Relaxed surfaces of SB2Be6 (Immm)

Miller indices refer to the conventional cell with roughly a = 3.4 Å, b = 10.4 Å, c = 4.9 Å. A slab's termination, or an adsorbate's site, needn't be the most stable one. Unless it was free, the lattice is the bulk crystal's, which may come from another functional.

A (011) slab (12 B, 36 Be and 6 S atoms), relaxed in r2SCAN:
54
Lattice="5.8101 0 0 -1.9301 6.4134 0 0 0 26.7392" pbc="T T F"
S 0.191 0.057 6.774
Be 2.023 0.604 7.484
Be 1.1 3.831 7.635
Be 0.191 1.737 8.032
Be -0.806 5.065 8.039
B 2.013 2.373 8.335
B 1.042 5.54 8.342
Be 2.966 6.111 8.607
Be 3.882 2.944 8.799
Be 3.195 0.949 9.07
Be 2.221 4.189 9.245
B 4.926 1.505 9.679
B 3.999 4.682 9.706
Be 0.939 2.034 9.908
Be -0.011 5.245 9.923
Be 3.694 6.361 10.69
Be 4.732 3.172 10.773
S 2.041 0.619 11.226
S 1.081 3.818 11.24
Be 4.172 1.272 11.548
Be 3.257 4.464 11.576
Be 2.149 2.401 12.481
Be 1.184 5.598 12.488
B 4.026 2.961 12.619
B 3.055 6.165 12.594
Be 1.015 0.304 13.196
Be 0.045 3.512 13.247
Be 5.116 1.538 13.492
Be 4.146 4.746 13.543
B 1.135 2.089 14.12
B 0.176 5.299 14.145
Be 3.012 2.649 14.258
Be 2.047 5.866 14.252
Be 1.905 0.587 15.163
Be 0.989 3.778 15.191
S 4.081 1.232 15.499
S 3.121 4.432 15.513
Be 0.429 1.879 15.966
Be -0.463 5.103 16.049
Be 4.222 3.016 16.832
Be 3.243 6.219 16.816
B 1.163 0.369 17.033
B 0.235 3.545 17.06
Be 2.94 0.861 17.494
Be 1.966 4.101 17.669
Be 1.279 2.106 17.94
Be 0.265 5.353 18.132
B 3.149 2.678 18.404
B 2.189 5.924 18.398
Be -0.84 3.313 18.707
Be -1.773 6.399 18.7
Be 4.061 1.22 19.104
Be 3.138 4.446 19.255
S -0.84 4.993 19.965

A (011) slab (6 B, 18 Be and 3 S atoms), relaxed in r2SCAN with the first 9 atoms held:
27
Lattice="3.3488 0 0 1.6744 5.5636 0 0 0 26.3314" pbc="T T F"
S 3.349 2.133 11.18
Be 3.349 4.404 11.587
Be 1.674 2.763 12.474
B 1.674 4.701 12.638
Be 3.349 1.053 13.219
Be 3.349 5.345 13.52
B 1.674 1.697 14.101
Be 1.674 3.635 14.265
Be 3.349 1.994 15.152
S 3.349 0.221 6.761
Be 3.349 2.146 7.453
Be 1.674 0.657 7.918
B 1.674 2.667 8.335
Be 1.674 4.645 8.614
Be 3.349 3.335 9.119
B 3.349 5.168 9.721
Be 1.674 1.525 9.836
Be 1.674 5.421 10.761
S 3.349 4.238 15.508
Be 1.674 0.926 15.93
Be 1.674 4.769 16.824
B 3.349 1.154 17.005
Be 1.674 1.484 17.982
Be 3.349 2.787 18.005
B 1.674 3.724 18.496
Be 3.349 0.09 18.633
Be 3.349 4.463 19.036

A (001) slab (10 B, 30 Be and 5 S atoms), relaxed in r2SCAN:
45
Lattice="3.3488 0 0 0 10.0042 0 0 0 25.4918" pbc="T T F"
Be 1.674 0 6.949
Be 0 1.23 7.127
Be 0 8.774 7.127
S 1.674 5.002 7.861
B 1.674 1.63 7.952
B 1.674 8.374 7.952
Be 1.674 0 8.991
Be 0 2.027 8.954
Be 0 7.977 8.954
Be 1.674 3.343 9.139
Be 0 5.002 9.104
Be 1.674 6.661 9.139
B 0 3.338 10.323
B 0 6.666 10.323
S 0 0 10.405
Be 0 5.002 11.235
Be 1.674 3.154 11.376
Be 1.674 6.85 11.376
Be 0 1.861 11.645
Be 0 8.143 11.645
Be 1.674 0 11.759
B 1.674 1.692 12.746
S 1.674 5.002 12.746
B 1.674 8.312 12.746
Be 1.674 0 13.733
Be 0 1.861 13.847
Be 0 8.143 13.847
Be 1.674 3.154 14.116
Be 1.674 6.85 14.116
Be 0 5.002 14.257
S 0 0 15.087
B 0 3.338 15.169
B 0 6.666 15.169
Be 1.674 3.343 16.352
Be 0 5.002 16.388
Be 1.674 6.661 16.352
Be 1.674 0 16.501
Be 0 2.027 16.538
Be 0 7.977 16.538
B 1.674 1.63 17.54
B 1.674 8.374 17.54
S 1.674 5.002 17.631
Be 0 1.23 18.365
Be 0 8.774 18.365
Be 1.674 0 18.543

A (031) slab (8 B, 24 Be and 4 S atoms), relaxed in r2SCAN:
36
Lattice="3.3488 0 0 1.6744 8.8551 0 0 0 23.4819" pbc="T T F"
S 3.349 4.018 7.038
Be 3.349 6.122 7.044
Be 1.674 2.75 7.1
Be 3.349 0.121 7.228
B 1.674 6.969 7.569
B 1.674 1.034 7.705
Be 3.349 7.971 7.83
Be 1.674 5.245 8.371
Be 3.349 1.736 8.455
Be 1.674 6.901 9.533
Be 1.674 1.403 9.661
Be 3.349 4.1 9.975
B 1.674 5.095 10.321
B 3.349 2.172 10.383
S 3.349 8.035 10.4
Be 1.674 3.159 10.873
Be 3.349 5.923 11.124
Be 3.349 0.373 11.163
Be 3.349 2.016 12.318
Be 1.674 5.321 12.358
Be 3.349 8.084 12.609
B 3.349 0.216 13.099
S 1.674 3.208 13.082
B 3.349 6.149 13.161
Be 1.674 7.143 13.507
Be 1.674 0.985 13.821
Be 3.349 4.343 13.949
Be 3.349 0.652 15.027
Be 3.349 5.998 15.111
Be 1.674 3.272 15.652
B 1.674 1.354 15.777
B 3.349 4.275 15.913
Be 3.349 2.267 16.254
Be 1.674 5.121 16.438
S 1.674 7.225 16.444
Be 3.349 8.493 16.382

A (021) slab (12 B, 36 Be and 6 S atoms), relaxed in r2SCAN with the first 19 atoms held:
54
Lattice="3.3488 0 0 0 13.9644 0 0 0 24.7202" pbc="T T F"
S 0 3.399 10.615
Be 0 1.114 10.94
Be 1.674 8.296 11.146
B 1.674 6.295 11.194
Be 0 11.076 11.329
Be 1.674 4.403 11.647
Be 0 7.183 11.83
B 0 9.184 11.781
Be 1.674 0.401 12.035
S 1.674 12.08 12.36
Be 1.674 9.795 12.685
B 0 1.012 12.939
Be 0 3.013 12.891
Be 1.674 5.793 13.074
Be 0 13.085 13.392
B 1.674 3.901 13.526
Be 1.674 1.9 13.574
Be 0 9.082 13.78
S 0 6.797 14.105
S 0 0.08 7.048
Be 0 2.11 7.016
B 1.674 2.97 7.642
Be 1.674 4.935 7.7
Be 1.674 0.928 7.979
Be 0 3.849 8.047
Be 0 7.566 8.107
B 0 5.767 8.347
S 1.674 8.814 8.409
Be 1.674 10.946 8.787
Be 1.674 6.312 9.241
Be 0 13.615 9.183
Be 1.674 2.397 9.494
B 0 11.587 9.489
Be 0 9.735 9.854
B 1.674 0.533 10.039
Be 1.674 12.556 10.075
Be 0 5.605 10.32
Be 0 4.592 14.389
B 1.674 9.652 14.671
Be 1.674 11.602 14.678
Be 0 0.452 14.876
Be 1.674 7.752 15.134
B 0 12.548 15.268
Be 1.674 3.921 15.482
Be 0 10.437 15.459
Be 1.674 13.217 15.951
S 1.674 1.389 16.366
B 0 4.47 16.409
Be 1.674 9.21 16.529
Be 0 2.645 16.628
Be 0 6.331 16.919
Be 1.674 5.214 17.05
B 1.674 7.343 17.072
Be 0 8.243 17.345
